Relaxed structures from a DFT study of Rh(C2H4)2(acac) adsorbed on Rh(211)

They can include metastable forms and reference structures, such as a clean host or a free molecule. Learned potentials proposed many of the starting structures, and made any amorphous part.

A slab (C9H15O2Rh121), relaxed in rev-vdW-DF2 with the first 60 atoms held:
147
Lattice="13.4753 0 0 -2.6951 13.2031 0 0 0 25" pbc="T T F"
Rh 6.738 0 6
Rh -0.27 1.32 6
Rh 6.199 2.641 6
Rh -0.808 3.961 6
Rh 5.66 5.281 6
Rh -1.347 6.601 6
Rh 5.121 7.922 6
Rh -1.887 9.242 6
Rh 4.582 10.562 6
Rh -2.426 11.883 6
Rh 2.156 0.44 6.778
Rh 8.624 1.76 6.778
Rh 1.617 3.081 6.778
Rh 8.085 4.401 6.778
Rh 1.078 5.721 6.778
Rh 7.546 7.042 6.778
Rh 0.539 8.362 6.778
Rh 7.007 9.682 6.778
Rh 0 11.002 6.778
Rh 6.468 12.323 6.778
Rh 11.05 0.88 7.556
Rh 4.043 2.2 7.556
Rh 10.511 3.521 7.556
Rh 3.504 4.841 7.556
Rh 9.972 6.161 7.556
Rh 2.965 7.482 7.556
Rh 9.433 8.802 7.556
Rh 2.426 10.122 7.556
Rh 8.894 11.443 7.556
Rh 1.887 12.763 7.556
Rh 0 0 8.334
Rh 6.468 1.32 8.334
Rh -0.539 2.641 8.334
Rh 5.929 3.961 8.334
Rh -1.078 5.281 8.334
Rh 5.39 6.601 8.334
Rh -1.617 7.922 8.334
Rh 4.851 9.242 8.334
Rh -2.156 10.562 8.334
Rh 4.312 11.883 8.334
Rh 8.894 0.44 9.112
Rh 1.887 1.76 9.112
Rh 8.355 3.081 9.112
Rh 1.347 4.401 9.112
Rh 7.816 5.721 9.112
Rh 0.808 7.042 9.112
Rh 7.277 8.362 9.112
Rh 0.27 9.682 9.112
Rh 6.738 11.002 9.112
Rh -0.269 12.323 9.112
Rh 4.312 0.88 9.89
Rh 10.78 2.2 9.89
Rh 3.773 3.521 9.89
Rh 10.241 4.841 9.89
Rh 3.234 6.161 9.89
Rh 9.702 7.482 9.89
Rh 2.695 8.802 9.89
Rh 9.163 10.122 9.89
Rh 2.156 11.443 9.89
Rh 8.624 12.763 9.89
Rh 5.101 7.92 10.649
Rh 13.181 1.313 10.655
Rh 6.181 2.637 10.651
Rh 12.647 3.959 10.654
Rh 5.644 5.276 10.652
Rh 12.104 6.599 10.662
Rh 11.566 9.237 10.653
Rh 4.565 10.563 10.654
Rh 11.027 11.878 10.656
Rh 4.026 13.201 10.653
Rh 2.127 0.432 11.392
Rh 8.593 1.757 11.42
Rh 1.588 3.076 11.389
Rh 8.061 4.378 11.419
Rh 1.048 5.716 11.39
Rh 7.519 7.031 11.39
Rh 0.503 8.354 11.394
Rh 6.977 9.681 11.389
Rh -0.033 10.994 11.393
Rh 6.439 12.329 11.407
Rh 11.049 0.881 12.223
Rh 4.041 2.2 12.175
Rh 10.508 3.52 12.193
Rh 3.502 4.841 12.175
Rh 9.976 6.14 12.201
Rh 2.961 7.483 12.176
Rh 9.429 8.803 12.177
Rh 2.423 10.125 12.178
Rh 8.889 11.463 12.191
Rh 1.884 12.762 12.175
Rh 0.014 0.004 13.029
Rh 6.456 1.319 13.025
Rh -0.51 2.647 13.007
Rh 5.917 3.967 13.026
Rh -1.078 5.279 13.041
Rh 5.377 6.611 13.029
Rh -1.616 7.92 13.043
Rh 4.842 9.245 13.036
Rh -2.155 10.568 13.037
Rh 4.313 11.889 13.041
Rh 8.868 0.44 13.735
Rh 1.884 1.76 13.695
Rh 8.316 3.07 13.742
Rh 1.343 4.401 13.694
Rh 7.781 5.753 13.673
Rh 0.797 7.038 13.695
Rh 7.249 8.365 13.687
Rh 0.258 9.681 13.694
Rh 6.715 10.982 13.68
Rh -0.277 12.322 13.695
Rh 4.262 0.87 14.416
Rh 10.827 2.208 14.427
Rh 3.72 3.511 14.415
Rh 3.177 6.15 14.415
Rh 9.631 7.503 14.404
Rh 2.636 8.79 14.414
Rh 9.108 10.089 14.401
Rh 2.101 11.431 14.415
Rh 10.194 4.858 14.519
Rh 8.557 12.744 14.467
O 8.106 2.897 15.941
H 6.308 4.691 16.04
H 6.82 0.353 16.073
H -0.438 4.349 16.323
H 8.932 12.512 16.25
O 11.028 2.659 16.438
C 8.363 4.125 16.355
Rh 9.315 1.231 16.461
C 10.926 4.003 16.477
C 9.653 4.663 16.628
H 7.249 11.709 16.604
C 7.839 12.629 16.63
C 7.141 4.92 16.722
H 7.331 6.001 16.727
C 7.566 0.12 16.843
C 12.187 4.688 16.933
H 12.11 5.78 16.851
H 5.064 12.253 16.964
H 9.66 5.651 17.096
H 6.833 4.612 17.739
C 10.501 0.199 17.824
C 7.762 1.015 17.927
H 7.192 1.946 17.96
H 12.39 4.413 17.984
H 11.339 0.859 18.065
H 7.258 13.014 18.685
H 8.106 0.656 18.897

A slab (C9H15O2Rh121), relaxed in rev-vdW-DF2 with the first 60 atoms held:
147
Lattice="13.4753 0 0 -2.6951 13.2031 0 0 0 25" pbc="T T F"
Rh 6.738 0 6
Rh -0.27 1.32 6
Rh 6.199 2.641 6
Rh -0.808 3.961 6
Rh 5.66 5.281 6
Rh -1.347 6.601 6
Rh 5.121 7.922 6
Rh -1.887 9.242 6
Rh 4.582 10.562 6
Rh -2.426 11.883 6
Rh 2.156 0.44 6.778
Rh 8.624 1.76 6.778
Rh 1.617 3.081 6.778
Rh 8.085 4.401 6.778
Rh 1.078 5.721 6.778
Rh 7.546 7.042 6.778
Rh 0.539 8.362 6.778
Rh 7.007 9.682 6.778
Rh 0 11.002 6.778
Rh 6.468 12.323 6.778
Rh 11.05 0.88 7.556
Rh 4.043 2.2 7.556
Rh 10.511 3.521 7.556
Rh 3.504 4.841 7.556
Rh 9.972 6.161 7.556
Rh 2.965 7.482 7.556
Rh 9.433 8.802 7.556
Rh 2.426 10.122 7.556
Rh 8.894 11.443 7.556
Rh 1.887 12.763 7.556
Rh 0 0 8.334
Rh 6.468 1.32 8.334
Rh -0.539 2.641 8.334
Rh 5.929 3.961 8.334
Rh -1.078 5.281 8.334
Rh 5.39 6.601 8.334
Rh -1.617 7.922 8.334
Rh 4.851 9.242 8.334
Rh -2.156 10.562 8.334
Rh 4.312 11.883 8.334
Rh 8.894 0.44 9.112
Rh 1.887 1.76 9.112
Rh 8.355 3.081 9.112
Rh 1.347 4.401 9.112
Rh 7.816 5.721 9.112
Rh 0.808 7.042 9.112
Rh 7.277 8.362 9.112
Rh 0.27 9.682 9.112
Rh 6.738 11.002 9.112
Rh -0.269 12.323 9.112
Rh 4.312 0.88 9.89
Rh 10.78 2.2 9.89
Rh 3.773 3.521 9.89
Rh 10.241 4.841 9.89
Rh 3.234 6.161 9.89
Rh 9.702 7.482 9.89
Rh 2.695 8.802 9.89
Rh 9.163 10.122 9.89
Rh 2.156 11.443 9.89
Rh 8.624 12.763 9.89
Rh 12.108 6.598 10.648
Rh 11.577 9.241 10.647
Rh 6.72 0 10.654
Rh 13.183 1.315 10.652
Rh 6.187 2.646 10.658
Rh 12.644 3.953 10.65
Rh 5.644 5.28 10.653
Rh 5.104 7.923 10.65
Rh 4.565 10.562 10.654
Rh 11.028 11.878 10.655
Rh 2.123 0.433 11.393
Rh 8.595 1.764 11.395
Rh 1.584 3.071 11.392
Rh 8.056 4.433 11.441
Rh 1.042 5.713 11.393
Rh 7.511 7.052 11.437
Rh 0.509 8.357 11.393
Rh 6.98 9.663 11.425
Rh -0.033 10.997 11.396
Rh 6.438 12.309 11.399
Rh 11.044 0.877 12.175
Rh 4.045 2.203 12.178
Rh 10.505 3.532 12.176
Rh 3.498 4.838 12.174
Rh 9.958 6.187 12.212
Rh 2.96 7.482 12.174
Rh 9.414 8.805 12.177
Rh 2.426 10.124 12.178
Rh 8.889 11.436 12.168
Rh 1.886 12.765 12.178
Rh 13.471 -0.001 13.04
Rh 6.47 1.326 13.04
Rh -0.54 2.647 13.039
Rh 5.931 3.965 13.043
Rh 12.395 5.279 13.015
Rh 5.364 6.595 12.98
Rh -1.597 7.931 13.007
Rh 4.835 9.256 13.031
Rh 11.309 10.565 13.034
Rh 4.305 11.894 13.037
Rh 8.877 0.438 13.695
Rh 1.872 1.756 13.691
Rh 8.351 3.071 13.694
Rh 1.333 4.4 13.69
Rh 0.795 7.04 13.691
Rh 0.259 9.685 13.695
Rh 6.726 11.015 13.688
Rh -0.284 12.321 13.694
Rh 7.812 5.738 13.778
Rh 7.188 8.352 13.878
Rh 4.25 0.869 14.415
Rh 10.728 2.174 14.406
Rh 3.713 3.506 14.413
Rh 3.163 6.136 14.421
Rh 2.623 8.798 14.41
Rh 2.096 11.435 14.416
Rh 8.57 12.763 14.407
Rh 10.239 4.779 14.457
Rh 9.864 7.483 14.459
Rh 9.132 10.102 14.483
O 7.411 6.269 15.858
H 4.864 6.427 15.86
C 6.756 7.466 15.873
C 7.348 8.773 16.042
H 12.029 6.31 16.094
H 4.731 8.209 16.158
H 6.613 9.539 16.309
C 5.336 7.309 16.352
O 9.685 8.195 16.409
C 8.725 9.162 16.363
H 11.752 4.545 16.569
Rh 9.325 6.008 16.635
H 8.002 3.683 16.683
C 11.481 5.597 16.716
H 9.945 10.661 17.331
H 8.197 11.052 17.298
C 8.709 4.134 17.387
H 5.341 7.104 17.437
C 8.932 10.243 17.405
H 9.557 3.493 17.649
C 10.964 6.011 17.959
H 7.224 5.473 18.23
C 8.259 5.13 18.288
H 11.094 7.047 18.282
H 8.822 9.798 18.412
H 10.846 5.28 18.763
H 8.746 5.285 19.252

A slab (C9H15O2Rh121), relaxed in rev-vdW-DF2 with the first 60 atoms held:
147
Lattice="13.4753 0 0 -2.6951 13.2031 0 0 0 25" pbc="T T F"
Rh 6.738 0 6
Rh -0.27 1.32 6
Rh 6.199 2.641 6
Rh -0.808 3.961 6
Rh 5.66 5.281 6
Rh -1.347 6.601 6
Rh 5.121 7.922 6
Rh -1.887 9.242 6
Rh 4.582 10.562 6
Rh -2.426 11.883 6
Rh 2.156 0.44 6.778
Rh 8.624 1.76 6.778
Rh 1.617 3.081 6.778
Rh 8.085 4.401 6.778
Rh 1.078 5.721 6.778
Rh 7.546 7.042 6.778
Rh 0.539 8.362 6.778
Rh 7.007 9.682 6.778
Rh 0 11.002 6.778
Rh 6.468 12.323 6.778
Rh 11.05 0.88 7.556
Rh 4.043 2.2 7.556
Rh 10.511 3.521 7.556
Rh 3.504 4.841 7.556
Rh 9.972 6.161 7.556
Rh 2.965 7.482 7.556
Rh 9.433 8.802 7.556
Rh 2.426 10.122 7.556
Rh 8.894 11.443 7.556
Rh 1.887 12.763 7.556
Rh 0 0 8.334
Rh 6.468 1.32 8.334
Rh -0.539 2.641 8.334
Rh 5.929 3.961 8.334
Rh -1.078 5.281 8.334
Rh 5.39 6.601 8.334
Rh -1.617 7.922 8.334
Rh 4.851 9.242 8.334
Rh -2.156 10.562 8.334
Rh 4.312 11.883 8.334
Rh 8.894 0.44 9.112
Rh 1.887 1.76 9.112
Rh 8.355 3.081 9.112
Rh 1.347 4.401 9.112
Rh 7.816 5.721 9.112
Rh 0.808 7.042 9.112
Rh 7.277 8.362 9.112
Rh 0.27 9.682 9.112
Rh 6.738 11.002 9.112
Rh -0.269 12.323 9.112
Rh 4.312 0.88 9.89
Rh 10.78 2.2 9.89
Rh 3.773 3.521 9.89
Rh 10.241 4.841 9.89
Rh 3.234 6.161 9.89
Rh 9.702 7.482 9.89
Rh 2.695 8.802 9.89
Rh 9.163 10.122 9.89
Rh 2.156 11.443 9.89
Rh 8.624 12.763 9.89
Rh 13.186 1.319 10.65
Rh 6.175 2.636 10.654
Rh 12.649 3.96 10.653
Rh 5.636 5.275 10.658
Rh 12.109 6.599 10.652
Rh 5.096 7.913 10.653
Rh 11.57 9.24 10.651
Rh 4.56 10.561 10.652
Rh 11.032 11.879 10.653
Rh 4.018 13.2 10.662
Rh 2.127 0.432 11.392
Rh 8.588 1.753 11.394
Rh 1.587 3.078 11.39
Rh 8.051 4.393 11.394
Rh 1.047 5.724 11.405
Rh 7.515 7.034 11.394
Rh 0.511 8.354 11.402
Rh 6.978 9.677 11.389
Rh -0.026 10.992 11.399
Rh 6.439 12.318 11.39
Rh 11.048 0.882 12.177
Rh 4.039 2.198 12.182
Rh 10.507 3.523 12.177
Rh 3.496 4.864 12.2
Rh 9.969 6.162 12.176
Rh 2.961 7.483 12.218
Rh 9.432 8.802 12.175
Rh 2.424 10.127 12.19
Rh 8.892 11.443 12.175
Rh 1.891 12.739 12.209
Rh 13.462 0.008 13.032
Rh 6.468 1.319 13.043
Rh 12.929 2.647 13.038
Rh 5.929 3.965 13.039
Rh -1.08 5.288 13.032
Rh 5.403 6.606 13.032
Rh 11.854 7.927 13.032
Rh 4.879 9.25 13.006
Rh 11.314 10.569 13.04
Rh 4.318 11.882 13.031
Rh 8.884 0.438 13.696
Rh 1.859 1.762 13.69
Rh 8.343 3.079 13.695
Rh 1.327 4.384 13.686
Rh 7.808 5.721 13.695
Rh 0.787 7.049 13.727
Rh 7.275 8.363 13.695
Rh 0.234 9.677 13.688
Rh 6.735 11.003 13.694
Rh -0.306 12.342 13.68
Rh 4.237 0.891 14.409
Rh 10.722 2.19 14.414
Rh 3.712 3.488 14.406
Rh 10.185 4.83 14.415
Rh 9.652 7.471 14.414
Rh 2.708 8.809 14.399
Rh 9.112 10.113 14.415
Rh 8.567 12.752 14.416
Rh 3.176 6.145 14.467
Rh 2.086 11.429 14.525
H -1.077 7.069 15.98
H -0.073 5.54 16.215
H 4.957 10.908 16.233
H 3.701 6.067 16.295
O 2.954 9.248 16.42
H -1.776 11.186 16.362
C 2.842 10.604 16.461
C -0.312 6.547 16.567
O 0.035 9.424 16.625
C 1.585 11.279 16.641
Rh 1.4 7.855 16.692
C 0.279 10.674 16.691
H -0.721 12.604 16.682
C 2.704 6.148 16.848
H 4.068 12.364 16.761
H 2.157 5.205 16.925
C 4.13 11.273 16.862
C -0.915 11.554 16.939
H 1.632 12.306 17.015
C -0.074 6.918 17.903
H 4.359 11.018 17.912
C 2.798 6.987 17.993
H -1.177 11.489 18.01
H 3.635 7.686 18.072
H -0.654 7.721 18.363
H 0.349 6.191 18.6
H 2.366 6.672 18.944

A slab (C9H15O2Rh121), relaxed in rev-vdW-DF2 with the first 60 atoms held:
147
Lattice="13.4753 0 0 -2.6951 13.2031 0 0 0 25" pbc="T T F"
Rh 6.738 0 6
Rh -0.27 1.32 6
Rh 6.199 2.641 6
Rh -0.808 3.961 6
Rh 5.66 5.281 6
Rh -1.347 6.601 6
Rh 5.121 7.922 6
Rh -1.887 9.242 6
Rh 4.582 10.562 6
Rh -2.426 11.883 6
Rh 2.156 0.44 6.778
Rh 8.624 1.76 6.778
Rh 1.617 3.081 6.778
Rh 8.085 4.401 6.778
Rh 1.078 5.721 6.778
Rh 7.546 7.042 6.778
Rh 0.539 8.362 6.778
Rh 7.007 9.682 6.778
Rh 0 11.002 6.778
Rh 6.468 12.323 6.778
Rh 11.05 0.88 7.556
Rh 4.043 2.2 7.556
Rh 10.511 3.521 7.556
Rh 3.504 4.841 7.556
Rh 9.972 6.161 7.556
Rh 2.965 7.482 7.556
Rh 9.433 8.802 7.556
Rh 2.426 10.122 7.556
Rh 8.894 11.443 7.556
Rh 1.887 12.763 7.556
Rh 0 0 8.334
Rh 6.468 1.32 8.334
Rh -0.539 2.641 8.334
Rh 5.929 3.961 8.334
Rh -1.078 5.281 8.334
Rh 5.39 6.601 8.334
Rh -1.617 7.922 8.334
Rh 4.851 9.242 8.334
Rh -2.156 10.562 8.334
Rh 4.312 11.883 8.334
Rh 8.894 0.44 9.112
Rh 1.887 1.76 9.112
Rh 8.355 3.081 9.112
Rh 1.347 4.401 9.112
Rh 7.816 5.721 9.112
Rh 0.808 7.042 9.112
Rh 7.277 8.362 9.112
Rh 0.27 9.682 9.112
Rh 6.738 11.002 9.112
Rh -0.269 12.323 9.112
Rh 4.312 0.88 9.89
Rh 10.78 2.2 9.89
Rh 3.773 3.521 9.89
Rh 10.241 4.841 9.89
Rh 3.234 6.161 9.89
Rh 9.702 7.482 9.89
Rh 2.695 8.802 9.89
Rh 9.163 10.122 9.89
Rh 2.156 11.443 9.89
Rh 8.624 12.763 9.89
Rh 5.103 7.918 10.65
Rh 13.184 1.318 10.654
Rh 6.182 2.64 10.654
Rh 12.644 3.957 10.659
Rh 5.643 5.277 10.651
Rh 12.107 6.596 10.658
Rh 11.567 9.241 10.651
Rh 4.565 10.558 10.651
Rh 11.027 11.88 10.652
Rh 4.022 13.198 10.65
Rh 2.122 0.434 11.393
Rh 8.592 1.762 11.389
Rh 1.584 3.074 11.393
Rh 8.055 4.415 11.422
Rh 1.053 5.716 11.387
Rh 7.518 7.025 11.436
Rh 0.513 8.358 11.387
Rh 6.98 9.659 11.408
Rh -0.035 10.997 11.392
Rh 6.437 12.315 11.386
Rh 11.044 0.89 12.173
Rh 4.041 2.203 12.177
Rh 10.509 3.546 12.199
Rh 3.5 4.841 12.178
Rh 9.968 6.184 12.216
Rh 2.964 7.481 12.178
Rh 9.435 8.79 12.189
Rh 2.426 10.121 12.176
Rh 8.892 11.433 12.173
Rh 1.88 12.762 12.175
Rh -0.002 0.002 13.038
Rh 6.457 1.311 13.031
Rh -0.539 2.651 13.041
Rh 5.921 3.957 13.034
Rh -1.066 5.287 13.031
Rh 5.383 6.603 13.002
Rh -1.591 7.926 13.009
Rh 4.845 9.247 13.032
Rh -2.152 10.563 13.035
Rh 4.304 11.884 13.036
Rh 8.873 0.427 13.685
Rh 1.873 1.758 13.693
Rh 8.337 3.038 13.669
Rh 1.338 4.403 13.694
Rh 0.805 7.042 13.692
Rh 7.244 8.369 13.744
Rh 0.261 9.685 13.691
Rh 6.712 11.009 13.678
Rh -0.283 12.322 13.694
Rh 7.784 5.718 13.779
Rh 4.252 0.868 14.413
Rh 10.725 2.153 14.406
Rh 3.714 3.506 14.416
Rh 3.179 6.145 14.43
Rh 2.632 8.799 14.412
Rh 9.096 10.161 14.407
Rh 2.098 11.433 14.415
Rh 8.562 12.759 14.402
Rh 10.162 4.788 14.485
Rh 9.754 7.536 14.478
H 5.13 6.789 15.544
O 7.761 5.53 15.933
H 7.822 2.957 16.316
C 8.887 4.836 16.291
H -0.859 6.664 16.318
C 10.471 6.867 16.436
H -1.442 8.349 16.436
C 10.162 5.449 16.537
C 5.349 7.308 16.497
Rh 7.463 7.467 16.649
O 9.52 7.808 16.588
H 4.853 8.278 16.605
H 6.365 9.991 16.583
H 8.208 10.064 16.556
C 11.865 7.32 16.78
C 8.55 3.512 16.93
H 10.912 4.835 17.048
C 7.303 9.574 16.957
H 9.443 2.887 17.075
H 5.929 5.489 17.503
C 5.786 6.567 17.605
H 8.084 3.7 17.915
H -1.481 7.292 17.878
C 7.383 8.912 18.192
H 5.636 6.925 18.625
H 8.334 8.862 18.729
H 6.492 8.812 18.816
